Relaxed structures from a DFT study of interstitial H in amorphous InGaZnO4

They can include metastable forms and reference structures, such as a clean host or a free molecule. Learned potentials proposed many of the starting structures, and made any amorphous part.

A periodic cell (Ga24HIn24O96Zn24, charge +1), relaxed in r2SCAN:
169
Lattice="12.9229 0 0 0 12.9229 0 0 0 12.9229" pbc="T T T"
O 5.801 0.713 0.11
Ga 11.193 1.951 0.064
O 9.672 2.947 0.169
Ga 6.972 5.065 0.207
Ga 12.709 10.824 0.284
O 1.537 4.011 0.616
O 8.826 5.547 0.562
In 3.788 0.462 0.671
O 11.213 9.908 0.696
O 10.85 0.194 0.859
Ga 9.601 7.193 0.892
O 6.397 10.455 0.964
Ga 3.302 4.201 1.203
In 6.712 8.406 1.215
O 4.615 8.13 1.328
O 3.385 11.066 1.319
O 8.073 12.837 1.442
Ga 0.149 0.74 1.665
O 12.052 2.364 1.716
O 6.915 3.882 1.686
O 0.296 11.804 1.696
In 12.739 4.391 1.835
O 2.045 0.884 1.907
Zn 6.595 1.067 1.857
Ga 1.701 7.014 1.858
In 9.152 3.959 1.95
Ga 5.124 11.056 2.092
O 3.062 5.827 2.243
Ga 9.662 0 2.282
O 10.24 7.797 2.469
O 4.953 12.835 2.489
Zn 10.783 9.66 2.578
Zn 2.079 11.764 2.551
O 0.229 6.317 2.744
O 7.157 7.161 2.743
O 3.652 3.288 2.771
O 2.172 8.557 2.779
O 10.939 4.57 2.952
Ga 4.01 8.425 3.009
O 10.362 11.509 3.258
O 9.637 1.501 3.409
O 4.962 9.939 3.519
O 12.832 0.852 3.637
Ga 6.72 3.696 3.572
Zn 10.956 6.441 3.65
O 6.537 1.836 3.661
In 2.076 2.18 3.685
O 0.564 3.627 3.794
Zn 3.872 5.017 3.816
In 11.48 2.49 3.892
O 8.463 4.245 3.911
O 12.21 9.741 4.125
Zn 5.069 0.653 4.329
Ga 6.299 6.702 4.256
Zn 1.296 9.361 4.336
O 1.6 11.291 4.302
O 5.694 4.946 4.36
Zn 0.963 5.559 4.419
O 4.534 7.401 4.424
In 12.431 11.972 4.573
O 8.112 9.787 4.674
Zn 8.167 1.299 4.752
O 3.266 1.077 4.865
H 11.744 9.402 4.906
Zn 9.285 11.277 4.881
Zn 6.144 10.208 5.016
O 2.699 5.465 5.337
O 10.311 7.368 5.272
Ga 8.702 8.266 5.52
Zn 9.226 3.905 5.642
O 5.112 12.056 5.561
O 12.428 5.785 5.741
O 7.188 7.208 5.768
O 1.494 8.12 5.804
O 8.136 12.586 5.848
O 11.06 3.019 5.888
Zn 3.293 7.338 5.906
In 2.788 12.303 5.934
O 7.769 2.708 6.011
O 10.867 11.896 6.026
Zn 12.779 3.958 6.278
O 1.635 3.049 6.41
O 0.66 12.801 6.409
Zn 12.681 7.619 6.469
Ga 2.836 4.383 6.826
Zn 10.622 6.144 6.751
O 6.057 9.872 6.93
O 2.712 10.499 6.853
Zn 6.465 12.054 6.927
O 12.379 9.604 7.238
O 4.495 3.78 7.319
O 8.819 8.571 7.37
O 9.603 4.733 7.486
Zn 1.39 9.387 7.488
O 4.126 7.779 7.644
Zn 4.29 9.894 7.639
In 9.384 12.483 7.59
Ga 7.602 2.232 7.725
In 6.702 8.062 7.749
In 12.331 11.702 7.707
In 0.995 1.567 7.788
O 2.939 0.623 7.868
O 6.229 1.008 7.945
O 11.593 7.208 8.139
O 2.239 5.48 8.223
O 9.218 1.507 8.255
In 10.801 2.807 8.306
O 12.731 3.511 8.251
In 4.422 1.989 8.377
O 12.01 0.883 8.536
In 10.481 9.127 8.473
Zn 5.69 4.678 8.608
O 7.594 11.831 8.643
O 6.865 6.198 8.683
O 10.527 11.232 8.778
O 7.378 3.599 8.923
Ga 8.441 5.131 8.902
Ga 2.995 7.06 8.899
O 1.492 8.168 9.086
Zn 0.802 4.701 9.289
O 4.122 10.851 9.33
O 0.858 11.692 9.422
Ga 12.735 7.523 9.582
In 2.898 12.513 9.806
Ga 6.461 12.909 9.756
O 6.326 8.757 9.852
O 4.673 3.555 10.014
O 4.736 0.771 10.114
O 1.514 1.451 10.074
O 10.179 3.748 10.136
Zn 8.131 10.649 10.106
O 9.098 8.982 10.168
O 11.89 8.998 10.277
O 8.972 6.08 10.377
In 12.602 0.408 10.512
O 12.769 5.964 10.514
O 3.773 6.513 10.473
Zn 0.411 10.232 10.542
Ga 5.206 10.05 10.555
O 7.374 1.19 10.796
O 1.86 4.337 10.95
Ga 3.696 4.731 10.974
In 7.631 7.542 10.967
O 6.41 11.402 11.003
In 8.752 2.628 11.154
O 10.574 1.113 11.284
In 10.664 5.409 11.435
In 5.6 2.237 11.59
O 11.972 11.621 11.637
O 7.037 3.78 11.82
O 4.037 9.295 11.781
In 10.299 9.23 11.872
O 9.019 11.196 11.87
O 2.904 12.272 11.918
In 1.718 2.44 11.956
Ga 10.307 12.386 12.134
Ga 0.831 5.465 12.165
O 1.159 9.947 12.331
O 10.837 7.238 12.428
O 0.076 1.309 12.527
O 6.324 6.744 12.496
In 4.05 7.219 12.499
Ga 2.89 10.522 12.54
O 3.645 2.408 12.694
O 12.149 4.66 12.715
O 4.231 5.035 12.725
Zn 7.229 11.901 12.817
O 1.771 6.888 12.911
O 8.446 8.402 12.909

A periodic cell (Ga24HIn24O96Zn24, charge +1), relaxed in HSE06:
169
Lattice="12.9229 0 0 0 12.9229 0 0 0 12.9229" pbc="T T T"
O 5.784 0.732 0.103
Ga 11.19 1.942 0.073
O 9.661 2.918 0.21
Ga 6.977 5.07 0.204
Ga 12.732 10.802 0.265
O 1.53 4.022 0.611
O 8.828 5.551 0.56
In 3.786 0.461 0.654
O 11.236 9.891 0.668
O 10.873 0.184 0.873
Ga 9.601 7.198 0.866
O 6.403 10.444 0.986
Ga 3.289 4.225 1.2
In 6.711 8.399 1.217
O 4.622 8.118 1.321
O 3.385 11.058 1.314
O 8.09 12.848 1.413
Ga 0.134 0.719 1.656
O 12.061 2.36 1.71
O 6.927 3.912 1.691
O 0.316 11.791 1.661
Zn 6.595 1.048 1.847
In 12.732 4.385 1.826
O 2.038 0.877 1.891
In 9.148 3.978 1.948
Ga 1.706 7.002 1.861
Ga 5.114 11.045 2.092
O 3.078 5.835 2.242
Ga 9.664 12.913 2.279
O 10.249 7.796 2.434
Zn 2.076 11.768 2.548
O 4.948 12.825 2.471
Zn 10.786 9.664 2.555
O 0.247 6.287 2.737
O 3.638 3.299 2.756
O 7.153 7.195 2.762
O 2.177 8.544 2.779
O 10.939 4.565 2.932
Ga 4.013 8.412 2.999
O 10.323 11.481 3.238
O 9.648 1.468 3.421
O 4.959 9.927 3.515
O 12.802 0.818 3.614
O 6.533 1.834 3.65
In 2.084 2.172 3.636
Ga 6.732 3.692 3.568
Zn 10.905 6.429 3.627
O 0.566 3.592 3.776
Zn 3.873 5.015 3.822
In 11.481 2.471 3.874
O 8.477 4.213 3.908
O 12.212 9.765 4.13
Zn 5.05 0.65 4.312
O 5.704 4.945 4.343
Ga 6.29 6.704 4.259
Zn 1.29 9.365 4.319
O 1.602 11.3 4.308
Zn 0.941 5.51 4.419
O 4.523 7.388 4.415
In 12.453 11.98 4.611
Zn 8.164 1.304 4.748
O 8.113 9.782 4.704
O 3.238 1.073 4.844
H 11.76 9.429 4.914
Zn 9.286 11.276 4.876
Zn 6.139 10.204 5.022
O 2.688 5.448 5.34
O 10.265 7.31 5.257
Ga 8.691 8.249 5.52
O 5.111 12.065 5.558
Zn 9.242 3.872 5.652
O 11.063 3.008 5.848
O 12.45 5.771 5.778
O 7.161 7.225 5.772
O 1.504 8.153 5.814
O 8.145 12.586 5.849
Zn 3.286 7.328 5.903
In 2.782 12.32 5.941
O 7.765 2.705 6.012
O 10.878 11.903 6.026
Zn 12.745 3.93 6.31
O 0.656 12.805 6.432
O 1.608 3.052 6.468
Zn 12.735 7.587 6.501
Ga 2.814 4.382 6.838
Zn 10.634 6.144 6.764
O 6.053 9.874 6.942
O 2.719 10.544 6.884
Zn 6.467 12.076 6.922
O 4.465 3.771 7.332
O 12.383 9.629 7.261
O 8.837 8.546 7.37
O 9.619 4.726 7.51
Zn 1.394 9.417 7.484
O 4.091 7.791 7.648
In 9.383 12.496 7.575
Ga 7.604 2.239 7.726
Zn 4.286 9.893 7.655
In 12.322 11.714 7.725
In 0.993 1.559 7.817
In 6.723 8.084 7.752
O 2.938 0.638 7.882
O 6.229 1.022 7.949
O 11.603 7.228 8.136
O 9.228 1.515 8.225
O 2.226 5.492 8.227
O 12.696 3.507 8.285
In 4.426 1.987 8.384
In 10.791 2.803 8.387
In 10.487 9.138 8.461
O 12.017 0.882 8.569
Zn 5.678 4.677 8.593
O 6.849 6.206 8.639
O 7.602 11.856 8.645
O 10.505 11.235 8.753
O 7.37 3.618 8.9
Ga 8.41 5.156 8.871
Ga 2.978 7.07 8.905
O 1.48 8.18 9.087
Zn 0.793 4.708 9.29
O 4.134 10.852 9.353
O 0.867 11.705 9.425
Ga 12.73 7.541 9.588
In 2.911 12.512 9.805
Ga 6.472 12.919 9.764
O 6.342 8.748 9.859
O 4.664 3.559 10.02
O 4.745 0.771 10.106
O 1.518 1.45 10.087
Zn 8.165 10.675 10.1
O 10.187 3.721 10.207
O 9.108 8.989 10.161
O 11.887 9.014 10.272
O 8.954 6.071 10.363
In 12.623 0.41 10.53
O 12.762 5.979 10.511
O 3.752 6.516 10.476
Zn 0.428 10.231 10.529
Ga 5.231 10.05 10.559
O 7.369 1.224 10.781
O 1.847 4.342 10.954
Ga 3.682 4.734 10.972
In 7.65 7.552 10.976
O 6.436 11.403 11.002
In 8.74 2.636 11.215
O 10.578 1.106 11.308
In 10.673 5.423 11.407
In 5.588 2.239 11.584
O 11.996 11.63 11.638
O 7.025 3.77 11.837
O 4.067 9.296 11.788
In 10.302 9.236 11.857
O 9.054 11.192 11.872
O 2.928 12.263 11.91
In 1.713 2.452 11.956
Ga 10.336 12.379 12.148
Ga 0.827 5.475 12.167
O 1.184 9.944 12.31
O 10.809 7.244 12.387
O 0.077 1.326 12.521
O 6.333 6.741 12.49
In 4.057 7.219 12.492
Ga 2.91 10.517 12.533
O 3.629 2.4 12.678
O 12.141 4.699 12.72
O 4.214 5.042 12.717
Zn 7.249 11.867 12.826
O 1.774 6.885 12.917
O 8.436 8.404 12.902

A periodic cell (Ga24HIn24O96Zn24, charge +1), relaxed in r2SCAN:
169
Lattice="12.9229 0 0 0 12.9229 0 0 0 12.9229" pbc="T T T"
O 5.801 0.717 0.112
Ga 11.218 1.951 0.065
O 9.706 2.962 0.117
O 8.516 8.347 0.062
Ga 7.008 5.028 0.201
Ga 12.745 10.799 0.265
O 8.834 5.521 0.603
In 3.799 0.466 0.704
O 1.577 4.013 0.661
O 11.247 9.899 0.705
O 10.885 0.169 0.861
Ga 9.678 7.126 0.963
O 6.455 10.454 0.994
Ga 3.367 4.181 1.183
In 6.792 8.401 1.248
O 4.707 8.148 1.302
O 3.413 11.086 1.319
O 8.088 12.88 1.389
Ga 0.138 0.689 1.678
O 12.085 2.334 1.708
O 6.917 3.825 1.675
O 0.374 11.761 1.669
Ga 1.771 6.942 1.817
O 2.044 0.885 1.939
Zn 6.614 1.09 1.857
In 9.174 3.915 1.943
In 12.81 4.362 1.948
Ga 5.15 11.048 2.084
O 3.22 5.854 2.173
Ga 9.662 12.87 2.256
O 10.39 7.68 2.536
O 4.993 12.825 2.504
O 2.231 8.537 2.645
Zn 10.892 9.582 2.589
Zn 2.127 11.8 2.59
O 3.667 3.292 2.78
O 0.369 6.287 2.814
O 7.25 7.189 2.803
O 10.948 4.501 2.943
Ga 4.048 8.406 2.962
O 10.282 11.429 3.232
O 9.594 1.452 3.381
O 4.891 9.965 3.523
O 12.726 0.715 3.603
Ga 6.723 3.681 3.57
O 6.524 1.821 3.685
In 2.1 2.204 3.705
Zn 3.847 5.019 3.814
Zn 11.086 6.338 3.77
In 11.438 2.394 3.864
O 0.482 3.465 3.875
O 8.463 4.239 3.897
Zn 1.289 9.349 4.117
O 12.28 9.767 4.064
Zn 5.06 0.628 4.34
O 5.692 4.939 4.342
Ga 6.346 6.672 4.263
O 1.719 11.245 4.346
O 4.607 7.423 4.393
In 12.421 11.873 4.558
Zn 0.991 6.29 4.726
O 7.968 9.801 4.687
O 3.262 1.048 4.846
Zn 8.166 1.306 4.761
Zn 9.185 11.273 4.823
Zn 6.03 10.169 5.042
O 2.736 5.499 5.363
O 10.271 7.582 5.373
O 12.226 5.717 5.465
O 1.603 8.032 5.543
Zn 9.254 3.96 5.633
Ga 8.576 8.329 5.597
Zn 11.518 9.001 5.622
O 4.987 12.033 5.639
O 7.152 7.18 5.836
O 8.081 12.569 5.848
O 11.053 2.952 5.866
Zn 12.867 3.909 5.926
Zn 3.447 7.323 5.899
In 2.766 12.293 5.94
O 7.812 2.724 6.01
O 10.824 11.748 6.019
O 1.729 3.013 6.34
O 0.647 12.763 6.392
Ga 2.875 4.369 6.815
Zn 10.942 6.236 6.816
O 5.875 9.838 6.948
Zn 6.415 12.024 6.943
Zn 1.111 8.826 7.219
O 2.359 10.471 7.183
O 4.549 3.788 7.317
O 12.268 9.612 7.263
O 9.682 4.83 7.41
O 8.684 8.791 7.41
In 9.343 12.431 7.581
In 1.001 1.593 7.734
Ga 7.647 2.224 7.716
O 4.045 7.79 7.687
Zn 4.147 9.828 7.744
In 12.298 11.717 7.728
In 6.652 8.088 7.814
O 2.94 0.598 7.861
O 6.254 1.012 7.938
H 2.021 10.886 8.008
O 12.776 3.53 8.083
O 9.264 1.479 8.223
In 10.832 2.842 8.162
O 2.259 5.399 8.246
In 4.439 1.987 8.346
O 11.323 7.214 8.391
O 12.051 0.881 8.518
Zn 5.764 4.662 8.637
In 10.384 9.113 8.584
O 7.559 11.79 8.644
O 6.917 6.216 8.724
O 10.505 11.235 8.815
O 7.472 3.617 8.899
Ga 8.542 5.161 8.857
Ga 2.925 6.999 8.924
O 1.39 8.063 9.017
Zn 0.769 4.642 9.275
O 4.084 10.876 9.36
O 0.922 11.647 9.356
Ga 12.635 7.487 9.631
Ga 6.471 12.915 9.752
O 6.292 8.743 9.892
In 2.909 12.592 9.876
O 4.707 3.548 10.005
O 4.754 0.789 10.103
O 1.533 1.454 10.08
O 10.255 3.725 10.066
O 9.042 8.96 10.25
Zn 8.117 10.653 10.155
O 11.886 9.015 10.348
O 8.984 6.015 10.424
In 12.604 0.439 10.503
O 12.776 5.906 10.529
O 3.77 6.504 10.471
Zn 0.42 10.234 10.521
Ga 5.193 10.06 10.576
O 7.396 1.188 10.779
Ga 3.694 4.713 10.948
O 1.861 4.302 10.953
In 7.627 7.478 10.972
O 6.397 11.413 11.016
In 8.801 2.624 11.079
O 10.59 1.094 11.281
In 10.698 5.351 11.457
In 5.63 2.243 11.598
O 12.022 11.634 11.623
O 7.081 3.76 11.802
O 4.036 9.291 11.792
In 10.297 9.178 11.929
O 9.04 11.184 11.887
In 1.726 2.436 11.994
O 2.906 12.284 11.952
Ga 10.342 12.366 12.128
Ga 0.836 5.429 12.182
O 1.185 9.927 12.3
O 0.088 1.301 12.51
O 6.358 6.716 12.508
In 4.097 7.194 12.504
O 10.873 7.186 12.457
Ga 2.896 10.52 12.557
O 3.661 2.407 12.716
O 4.275 5.005 12.684
O 12.178 4.637 12.783
Zn 7.238 11.911 12.82
O 1.81 6.851 12.879

A periodic cell (Ga24HIn24O96Zn24, charge +1), relaxed in HSE06:
169
Lattice="12.9229 0 0 0 12.9229 0 0 0 12.9229" pbc="T T T"
O 5.784 0.738 0.108
Ga 11.212 1.942 0.077
O 8.51 8.349 0.06
O 9.695 2.937 0.153
Ga 7.02 5.032 0.197
Ga 12.768 10.785 0.243
O 8.841 5.529 0.6
In 3.797 0.468 0.689
O 1.562 4.018 0.664
O 11.274 9.884 0.679
O 10.901 0.159 0.873
Ga 9.685 7.131 0.946
O 6.457 10.443 1.015
Ga 3.346 4.206 1.187
O 4.716 8.125 1.298
In 6.793 8.396 1.252
O 3.416 11.08 1.313
O 8.101 12.892 1.363
O 0.396 11.757 1.631
Ga 0.124 0.672 1.676
O 12.09 2.326 1.708
O 6.935 3.854 1.677
Zn 6.614 1.075 1.849
Ga 1.764 6.939 1.822
O 2.037 0.881 1.928
In 9.179 3.941 1.941
In 12.804 4.349 1.95
Ga 5.141 11.04 2.085
O 3.211 5.86 2.186
Ga 9.661 12.857 2.253
O 10.409 7.677 2.511
O 4.986 12.818 2.49
Zn 10.895 9.592 2.572
Zn 2.125 11.802 2.58
O 2.235 8.528 2.65
O 3.652 3.305 2.77
O 0.373 6.268 2.818
O 7.247 7.218 2.817
O 10.953 4.49 2.938
Ga 4.051 8.391 2.954
O 10.223 11.392 3.203
O 9.607 1.411 3.401
O 4.892 9.951 3.517
O 12.688 0.678 3.585
Ga 6.735 3.679 3.561
O 6.519 1.823 3.674
In 2.108 2.199 3.665
Zn 3.855 5.02 3.821
Zn 11.105 6.337 3.754
In 11.435 2.372 3.856
O 0.48 3.424 3.864
O 8.479 4.204 3.893
Zn 1.293 9.359 4.116
O 12.286 9.799 4.064
Zn 5.041 0.63 4.326
O 5.707 4.941 4.325
Ga 6.345 6.677 4.267
O 1.731 11.259 4.349
O 4.602 7.414 4.39
In 12.455 11.879 4.604
Zn 0.988 6.289 4.739
O 7.965 9.803 4.718
O 3.241 1.056 4.836
Zn 8.161 1.31 4.758
Zn 9.18 11.278 4.817
Zn 6.022 10.154 5.049
O 2.733 5.485 5.373
O 10.28 7.599 5.369
O 12.226 5.705 5.47
O 1.592 8.038 5.543
Zn 9.264 3.932 5.64
Ga 8.58 8.327 5.598
Zn 11.521 9.027 5.619
O 4.977 12.043 5.642
O 7.152 7.191 5.832
O 11.056 2.934 5.855
Zn 12.85 3.886 5.921
Zn 3.436 7.317 5.895
In 2.769 12.309 5.943
O 8.088 12.572 5.856
O 7.807 2.719 6.014
O 10.835 11.753 6.018
O 1.699 3.014 6.382
O 0.649 12.756 6.409
Ga 2.855 4.361 6.828
Zn 10.937 6.245 6.813
Zn 6.416 12.044 6.939
O 5.869 9.831 6.959
Zn 1.121 8.849 7.222
O 2.369 10.495 7.186
O 4.52 3.77 7.331
O 12.275 9.629 7.264
O 9.688 4.826 7.425
O 8.696 8.771 7.415
In 9.347 12.443 7.571
Ga 7.648 2.226 7.72
O 4.003 7.796 7.689
In 12.295 11.719 7.744
In 0.994 1.584 7.755
In 6.676 8.103 7.817
Zn 4.143 9.824 7.766
O 2.936 0.61 7.872
O 6.254 1.021 7.942
H 2.016 10.912 7.999
O 12.753 3.507 8.119
O 9.275 1.486 8.197
In 10.819 2.855 8.19
O 2.25 5.397 8.257
In 4.442 1.979 8.354
O 11.327 7.234 8.381
O 12.059 0.864 8.539
Zn 5.75 4.655 8.626
In 10.384 9.116 8.584
O 7.57 11.813 8.647
O 6.898 6.218 8.678
Ga 8.508 5.18 8.834
O 10.489 11.23 8.79
O 7.462 3.629 8.877
Ga 2.908 6.997 8.929
O 1.378 8.061 9.017
Zn 0.759 4.641 9.28
O 0.938 11.643 9.344
O 4.095 10.875 9.381
Ga 12.628 7.496 9.628
Ga 6.482 -0.001 9.761
O 6.309 8.732 9.899
In 2.917 12.59 9.878
O 4.695 3.55 10.016
O 4.76 0.786 10.097
O 1.536 1.441 10.095
O 10.253 3.706 10.11
Zn 8.15 10.678 10.151
O 9.052 8.97 10.252
O 11.886 9.024 10.343
O 8.97 6.017 10.404
In 12.611 0.449 10.516
O 12.766 5.916 10.526
O 3.747 6.502 10.478
Zn 0.437 10.23 10.506
Ga 5.218 10.058 10.579
O 7.392 1.219 10.764
O 1.845 4.303 10.965
Ga 3.677 4.712 10.954
In 7.648 7.492 10.99
O 6.421 11.412 11.016
In 8.798 2.629 11.127
O 10.59 1.089 11.303
In 10.703 5.364 11.428
In 5.622 2.246 11.593
O 12.045 11.645 11.618
O 7.076 3.751 11.815
O 4.066 9.292 11.8
In 10.303 9.182 11.921
O 9.072 11.181 11.891
O 2.932 12.278 11.946
In 1.72 2.442 11.997
Ga 10.369 12.361 12.141
Ga 0.824 5.436 12.189
O 1.21 9.929 12.279
O 10.847 7.191 12.421
O 0.082 1.323 12.502
O 6.367 6.71 12.499
In 4.104 7.194 12.497
Ga 2.917 10.518 12.549
O 3.644 2.402 12.702
O 4.252 5.015 12.686
O 12.162 4.672 12.792
Zn 7.259 11.878 12.831
O 1.804 6.846 12.889

A periodic cell (Ga24HIn24O96Zn24, charge +1), relaxed in r2SCAN:
169
Lattice="12.9229 0 0 0 12.9229 0 0 0 12.9229" pbc="T T T"
O 8.511 8.351 0.045
O 5.788 0.724 0.128
Ga 11.189 1.946 0.083
O 9.676 2.946 0.153
Ga 6.93 5.039 0.212
Ga 12.736 10.785 0.403
O 8.744 5.516 0.622
In 3.785 0.47 0.709
O 1.588 4.032 0.684
O 11.225 9.86 0.765
O 10.882 0.163 0.916
Ga 9.638 7.084 0.924
O 6.456 10.475 1.004
Ga 3.404 4.111 1.184
In 6.774 8.412 1.21
O 4.681 8.204 1.305
O 3.377 11.138 1.436
O 8.068 12.913 1.387
Ga 0.098 0.666 1.66
O 12.056 2.337 1.729
O 6.853 3.825 1.7
O 1.976 0.979 1.81
Ga 1.853 6.849 1.8
O 0.377 11.733 1.831
Zn 6.61 1.145 1.869
In 9.132 3.926 1.947
In 12.782 4.357 1.932
Ga 5.163 11.078 2.098
O 3.306 5.792 2.17
Ga 9.619 12.891 2.277
O 10.286 7.578 2.54
O 5.044 12.855 2.498
O 2.238 8.483 2.586
Zn 10.7 9.475 2.592
O 3.638 3.231 2.839
O 0.421 6.253 2.789
O 7.168 7.231 2.806
Zn 2.231 12.037 2.848
O 10.924 4.481 2.94
Ga 4.04 8.482 2.973
O 10.244 11.423 3.227
O 9.556 1.441 3.429
O 12.708 0.684 3.619
Ga 6.707 3.699 3.605
O 4.925 10.028 3.578
O 6.479 1.848 3.721
In 2.025 2.158 3.692
Zn 3.82 4.96 3.836
Zn 10.991 6.271 3.812
In 11.417 2.366 3.875
O 0.455 3.453 3.888
O 8.447 4.268 3.914
Zn 1.001 9.052 3.891
O 12.073 9.597 4.026
O 2.951 0.464 4.331
Zn 4.99 0.617 4.321
Ga 6.288 6.683 4.262
O 1.445 10.955 4.309
In 12.227 11.75 4.33
O 5.666 4.954 4.381
O 4.592 7.524 4.426
O 8.148 9.697 4.634
Zn 0.97 6.214 4.724
Zn 8.106 1.291 4.801
Zn 6.223 9.755 4.944
Zn 9.214 11.261 4.892
H 1.909 10.706 5.167
O 2.745 5.51 5.368
O 10.309 7.468 5.414
O 12.219 5.638 5.459
O 1.456 7.989 5.513
Zn 9.281 3.932 5.633
Ga 8.659 8.254 5.651
Zn 11.633 8.833 5.715
O 7.085 7.294 5.815
O 11.06 2.933 5.883
Zn 12.907 3.85 5.911
Zn 3.34 7.396 5.872
O 4.932 12.524 5.935
O 8.102 12.548 5.878
O 7.814 2.738 6.033
O 10.873 11.807 5.999
In 2.842 12.497 6.234
O 1.836 2.957 6.297
O 0.755 12.888 6.497
O 2.536 10.444 6.623
Ga 2.926 4.367 6.808
O 5.92 9.932 6.841
Zn 11.025 6.167 6.872
Zn 6.451 11.971 6.937
Zn 1.275 9.074 7.191
O 4.603 3.805 7.321
O 12.332 9.643 7.268
O 9.701 4.82 7.428
O 8.701 8.77 7.438
O 4.11 7.837 7.637
Zn 4.114 9.945 7.568
In 9.381 12.468 7.619
In 12.38 11.763 7.686
In 1 1.674 7.836
Ga 7.681 2.271 7.753
In 6.6 8.157 7.815
O 2.955 0.769 7.996
O 6.325 1.067 8.056
O 12.826 3.597 8.051
In 10.871 2.852 8.188
O 2.333 5.411 8.241
O 9.285 1.512 8.253
In 4.525 2.044 8.44
O 11.361 7.246 8.384
O 12.033 0.948 8.557
Zn 5.779 4.71 8.645
In 10.418 9.154 8.598
O 6.921 6.274 8.712
O 7.6 11.794 8.665
Ga 8.537 5.222 8.829
O 10.586 11.268 8.794
O 7.499 3.669 8.93
Ga 2.993 7.04 8.881
O 1.466 8.11 8.936
Zn 0.835 4.689 9.271
O 4.064 10.892 9.268
O 0.856 11.743 9.468
Ga 12.725 7.557 9.565
Ga 6.505 0.023 9.767
O 6.296 8.797 9.884
In 2.888 12.583 9.901
O 4.745 3.585 10.028
O 10.334 3.708 10.11
O 4.761 0.789 10.167
O 1.505 1.485 10.155
Zn 8.083 10.642 10.186
O 9.069 8.98 10.255
O 9.007 6.033 10.403
O 11.923 9.028 10.353
In 12.579 0.423 10.537
O 12.841 5.973 10.499
O 3.798 6.527 10.454
Ga 5.138 10.1 10.534
Zn 0.398 10.305 10.619
O 7.429 1.188 10.843
O 1.888 4.307 10.963
Ga 3.714 4.74 10.964
In 7.638 7.498 10.953
O 6.369 11.426 11.008
In 8.807 2.664 11.094
O 10.567 1.076 11.319
In 10.783 5.401 11.361
In 5.641 2.245 11.624
O 12.007 11.615 11.739
O 7.069 3.775 11.818
O 4.017 9.342 11.799
In 10.32 9.19 11.94
O 9.021 11.179 11.919
O 2.929 12.266 11.981
In 1.704 2.443 12.054
Ga 0.871 5.442 12.171
Ga 10.322 12.357 12.179
O 10.859 7.18 12.45
O 1.173 9.946 12.397
O 0.053 1.295 12.542
O 6.34 6.758 12.488
In 4.106 7.232 12.488
O 12.204 4.659 12.749
O 4.314 5.017 12.697
Ga 2.885 10.53 12.664
O 3.667 2.448 12.765
Zn 7.203 11.951 12.812
O 1.867 6.843 12.864
